Relaxed structures: GaAs0.5P0.25Sb0.25/InP on InP(001)

Each layer is strained to the substrate's lattice, and an alloy is one quasirandom cell.

Bulk GaAs0.5P0.25Sb0.25, strained in its (001) plane (8 As, 16 Ga, 4 P and 4 Sb atoms), relaxed in r2SCAN+rVV10:
32
Lattice="8.3226 0 0 0 8.3226 0 0 0 11.1042" pbc="T T T"
Ga 4.234 0.139 0.747
Ga 4.31 4.017 0.7
Ga 8.177 4.044 0.712
Ga 8.256 0.117 0.761
As 2.07 0.072 2.086
P 6.255 0.057 2.097
Sb 2.073 4.125 2.088
P 6.253 4.104 2.103
Ga 6.308 6.25 3.334
Ga 6.252 2.072 3.449
Ga 1.981 6.346 3.465
Ga 2.077 2.012 3.593
As 4.196 2.069 4.867
As 8.292 2.068 4.872
Sb 4.179 6.251 4.869
As 8.277 6.254 4.871
Ga 8.293 0.03 6.251
Ga 4.185 0.105 6.307
Ga 4.217 4.053 6.31
Ga 8.269 4.124 6.258
As 2.076 0.048 7.629
As 6.246 0.044 7.628
As 2.081 4.11 7.62
P 6.245 4.101 7.612
Ga 6.24 6.193 8.809
Ga 2.087 6.235 8.905
Ga 6.215 2.106 9.023
Ga 2.121 2.086 9.096
P 4.209 2.077 10.406
As 8.289 2.075 10.388
Sb 4.206 6.242 10.408
Sb 8.282 6.245 10.401

A superlattice of the two layers (12 As, 24 Ga, 24 In, 30 P and 6 Sb atoms), relaxed in r2SCAN:
96
Lattice="8.3226 0 0 0 8.3226 0 0 0 34.3133" pbc="T T T"
Ga 8.263 0.021 0.734
Ga 8.185 4.14 0.658
Ga 4.307 4.166 0.707
Ga 4.225 8.318 0.774
As 2.058 0.016 2.082
P 6.266 0.006 2.08
Sb 2.062 4.163 2.069
P 6.27 4.155 2.072
Ga 6.327 6.247 3.349
Ga 6.252 2.075 3.379
Ga 2.075 2.007 3.528
Ga 1.964 6.338 3.497
As 4.196 2.071 4.814
As 8.289 2.069 4.822
Sb 4.183 6.248 4.862
As 8.273 6.25 4.896
Ga 8.29 0.044 6.231
Ga 8.266 4.11 6.241
Ga 4.186 0.114 6.277
Ga 4.217 4.044 6.284
As 2.077 0.058 7.602
As 6.243 0.052 7.608
As 2.081 4.101 7.595
P 6.243 4.095 7.59
Ga 6.239 6.192 8.788
Ga 2.085 6.236 8.87
Ga 6.213 2.109 9.004
Ga 2.121 2.086 9.076
P 4.208 2.08 10.379
As 8.288 2.079 10.365
Sb 4.201 6.241 10.382
Sb 8.285 6.243 10.378
Ga 4.235 0.147 11.818
Ga 8.256 0.122 11.839
Ga 4.305 4.013 11.783
Ga 8.183 4.041 11.802
As 2.075 0.085 13.151
P 6.251 0.064 13.171
Sb 2.078 4.114 13.188
P 6.249 4.098 13.181
Ga 6.301 6.252 14.394
Ga 6.246 2.071 14.547
Ga 1.992 6.366 14.522
Ga 2.084 1.994 14.702
Sb 4.182 6.267 15.927
As 8.278 6.27 15.884
As 4.201 2.051 15.977
As 8.287 2.057 15.964
In 8.312 4.176 17.499
In 4.169 4.086 17.607
In 8.281 8.311 17.55
In 4.2 0.07 17.663
P 2.052 0.007 19.032
P 2.052 4.153 19.021
P 6.269 4.156 19.043
P 6.272 0.008 19.11
In 2.05 2.083 20.519
In 2.077 6.239 20.501
In 6.245 6.225 20.535
In 6.271 2.099 20.552
P 0.008 2.086 22.032
P 4.153 2.085 21.975
P 0.008 6.237 21.997
P 4.153 6.237 21.985
In 4.161 0.003 23.455
In 0.003 4.171 23.486
In 4.158 4.158 23.462
In 0.001 8.313 23.478
P 2.087 4.162 24.941
P 6.236 4.162 24.944
P 2.087 8.321 24.939
P 6.237 8.321 24.942
In 2.082 2.083 26.407
In 6.242 2.08 26.419
In 2.083 6.24 26.407
In 6.24 6.242 26.42
P 0.009 2.085 27.887
P 4.154 2.085 27.886
P 0.008 6.237 27.883
P 4.153 6.237 27.883
In 0.023 8.322 29.35
In 4.139 8.32 29.344
In 0.01 4.162 29.37
In 4.152 4.164 29.364
P 6.239 4.167 30.823
P 6.238 8.318 30.768
P 2.085 4.166 30.863
P 2.086 8.318 30.858
In 6.229 2.053 32.243
In 2.092 2.08 32.333
In 6.242 6.272 32.265
In 2.085 6.243 32.353
P 8.28 2.062 33.746
P 4.204 2.065 33.8
P 4.206 6.259 33.796
P 8.283 6.261 33.786
